Relaxed surfaces of Zr5N6 (C2/m)

Miller indices refer to the conventional cell with roughly a = 5.5 Å, b = 9.5 Å, c = 5.5 Å, beta = 109.4°. A slab's termination, or an adsorbate's site, needn't be the most stable one. Unless it was free, the lattice is the bulk crystal's, which may come from another functional.

A (131) slab (30 N and 25 Zr atoms), relaxed in LDA:
55
Lattice="7.1001 0 0 2.8071 8.5287 0 0 0 24.1922" pbc="T T F"
N 4.972 0.715 7.399
N 0.708 2.141 7.614
Zr 1.52 4.331 7.62
N 6.555 4.912 7.647
Zr 5.661 2.898 7.694
N 3.531 3.422 7.688
N 9.034 6.483 7.68
Zr 6.986 7.077 7.695
N 4.946 7.969 7.688
Zr 9.838 8.503 7.724
Zr 2.888 1.406 7.75
N 1.433 4.271 9.67
N 2.763 1.447 9.831
N 5.672 2.906 9.755
N 7.038 7.058 9.779
Zr 4.956 7.749 9.844
N 2.862 8.508 9.794
Zr 7.765 2.147 9.897
Zr 3.559 3.597 9.9
Zr 6.354 4.989 9.898
Zr 2.108 6.399 9.907
N 4.236 5.69 9.955
Zr 5.729 2.834 12.024
N 4.934 7.842 12.018
Zr 0 0 12.096
Zr 2.836 1.423 12.073
N 0.714 2.08 12.089
N 3.604 3.516 12.096
N 6.303 5.013 12.096
N 9.193 6.449 12.103
Zr 7.072 7.105 12.119
N 4.973 0.686 12.174
Zr 4.179 5.695 12.168
N 5.671 2.839 14.237
Zr 4.952 0.779 14.348
Zr 7.799 2.13 14.285
Zr 3.553 3.54 14.294
Zr 6.349 4.932 14.292
Zr 2.142 6.382 14.295
N 7.045 0.021 14.399
N 2.869 1.471 14.413
N 4.236 5.622 14.437
N 7.144 7.082 14.361
N 8.475 4.258 14.522
Zr 7.019 7.123 16.442
Zr 0.069 0.026 16.468
N 4.961 0.56 16.504
Zr 2.921 1.452 16.498
N 0.873 2.046 16.512
N 3.352 3.617 16.545
N 6.376 5.106 16.504
Zr 4.246 5.631 16.498
Zr 8.387 4.198 16.572
N 9.199 6.388 16.578
N 4.935 7.814 16.794

A (10-1) slab (30 N and 25 Zr atoms), relaxed in LDA:
55
Lattice="6.3638 0 0 0 9.5299 0 0 0 24.1455" pbc="T T F"
N 3.233 0 7.364
N 6.332 0 7.618
N 0.132 3.051 7.63
Zr 1.584 4.765 7.575
N 0.132 6.479 7.63
Zr 1.633 1.543 7.743
Zr 4.76 1.643 7.686
N 3.09 3.054 7.667
N 3.09 6.476 7.667
Zr 4.76 7.887 7.686
Zr 1.633 7.987 7.743
N 1.608 4.765 9.608
Zr 6.333 0 9.845
N 1.525 1.631 9.82
N 4.821 1.652 9.762
N 1.525 7.899 9.82
N 4.821 7.878 9.762
Zr 3.194 3.202 9.862
Zr 6.349 3.256 9.861
N 4.746 4.765 9.892
Zr 3.194 6.328 9.862
Zr 6.349 6.274 9.861
N 0.014 0 12.019
N 3.145 0 12.126
Zr 4.761 1.522 12.073
Zr 1.579 1.586 12.073
N 3.22 3.113 12.081
N 6.302 3.113 12.064
Zr 4.761 4.765 12.073
N 3.22 6.417 12.081
N 6.302 6.417 12.064
Zr 1.579 7.944 12.073
Zr 4.761 8.008 12.073
Zr 3.189 0 14.3
N 1.634 1.631 14.326
Zr 6.328 3.202 14.284
Zr 3.173 3.256 14.284
N 4.776 4.765 14.254
Zr 3.173 6.274 14.284
Zr 6.328 6.328 14.284
N 1.634 7.899 14.326
N 4.701 1.652 14.383
N 4.701 7.878 14.383
N 1.55 4.765 14.538
Zr 1.525 1.543 16.403
Zr 1.525 7.987 16.403
N 3.19 0 16.527
Zr 4.762 1.643 16.46
N 0.069 3.054 16.479
N 3.026 3.051 16.515
N 0.069 6.476 16.479
N 3.026 6.479 16.515
Zr 4.762 7.887 16.46
Zr 1.574 4.765 16.571
N 6.289 0 16.781

A (021) slab (18 N and 15 Zr atoms), relaxed in LDA:
33
Lattice="5.5162 0 0 0.9398 7.0376 0 0 0 24.8987" pbc="T T F"
N 2.541 2.389 7.686
Zr 1.671 0.584 7.955
N 1.759 5.562 8.182
Zr 1.021 3.525 8.469
N 5.486 1.432 8.57
Zr 5.635 6.447 9.148
N 4.684 4.431 9.285
Zr 3.733 2.393 9.434
N 2.791 0.354 9.7
Zr 2.845 5.423 10.084
N 1.891 3.458 10.355
N 0.918 6.269 11.015
Zr 5.495 4.258 11.377
N 4.506 2.288 11.567
Zr 3.668 0.274 11.913
N 3.653 5.248 12.102
Zr 2.758 3.226 12.449
N 1.863 1.204 12.797
Zr 1.849 6.178 12.986
N 1.01 4.164 13.332
Zr 5.537 2.194 13.521
N 4.598 0.184 13.884
N 3.626 2.995 14.543
Zr 2.671 1.03 14.814
N 2.725 6.099 15.199
Zr 1.783 4.059 15.465
N 0.832 2.021 15.614
Zr 5.397 0.006 15.751
N 5.546 5.021 16.329
Zr 4.495 2.928 16.43
N 3.757 0.89 16.717
Zr 3.845 5.868 16.943
N 2.975 4.063 17.212

A (11-1) slab (36 N and 30 Zr atoms), relaxed in LDA:
66
Lattice="7.1001 0 0 -1.4346 9.4419 0 0 0 27.1837" pbc="T T F"
Zr 5.333 9.126 7.521
N 4.945 0.037 8.235
N 5.507 7.299 8.234
N 0.527 4.815 8.385
N 2.692 2.419 8.459
Zr 2.958 0.475 8.948
Zr 0.762 2.903 8.916
Zr 5.675 5.225 8.967
N 0.586 0.51 9.094
Zr 3.524 7.433 9.134
N 3.533 5.337 9.445
N 5.695 3.054 9.577
N 1.421 7.771 9.584
Zr 3.545 3.31 10.126
Zr 1.447 5.614 10.104
Zr 5.767 0.957 10.228
Zr -0.673 7.947 10.246
N 3.681 1.033 10.798
N 1.396 3.529 10.832
N -0.681 5.814 10.833
N 4.257 8.261 10.887
Zr 6.356 3.667 11.582
Zr 2.083 8.337 11.62
N 6.294 1.534 12.257
N 4.232 3.772 12.267
N 2.002 6.231 12.261
N -0.021 8.53 12.251
Zr 2.115 4.106 12.907
Zr -0.072 6.416 12.948
Zr 4.94 8.821 12.907
Zr 4.198 1.698 12.953
N -0.029 4.275 13.538
N 2.808 9.007 13.539
N 2.106 1.987 13.645
N 4.934 6.696 13.644
Zr 4.979 4.563 14.231
Zr 0.715 9.288 14.235
Zr -0.038 2.156 14.277
Zr 2.802 6.882 14.277
N 0.075 0.03 14.923
N 4.944 2.489 14.917
N 2.883 4.727 14.927
N 0.663 7.173 14.933
Zr 2.821 2.594 15.601
Zr 5.659 7.366 15.564
N 3.485 7.442 16.297
N 2.758 0.447 16.351
N 0.681 2.733 16.351
N 5.496 5.229 16.386
Zr 1.315 7.757 16.938
Zr 3.41 5.304 16.955
Zr 0.63 0.647 17.08
Zr 5.632 2.951 17.058
N 3.482 3.208 17.607
N -0.778 7.932 17.6
N 5.644 0.924 17.739
Zr 4.218 8.271 18.05
N 1.491 5.751 18.09
Zr 3.502 1.037 18.217
Zr 6.219 5.786 18.236
Zr 1.315 3.359 18.268
N 6.485 3.843 18.725
N 1.55 1.447 18.799
N 4.232 6.224 18.948
N 2.235 8.404 18.95
Zr 2.41 6.577 19.662
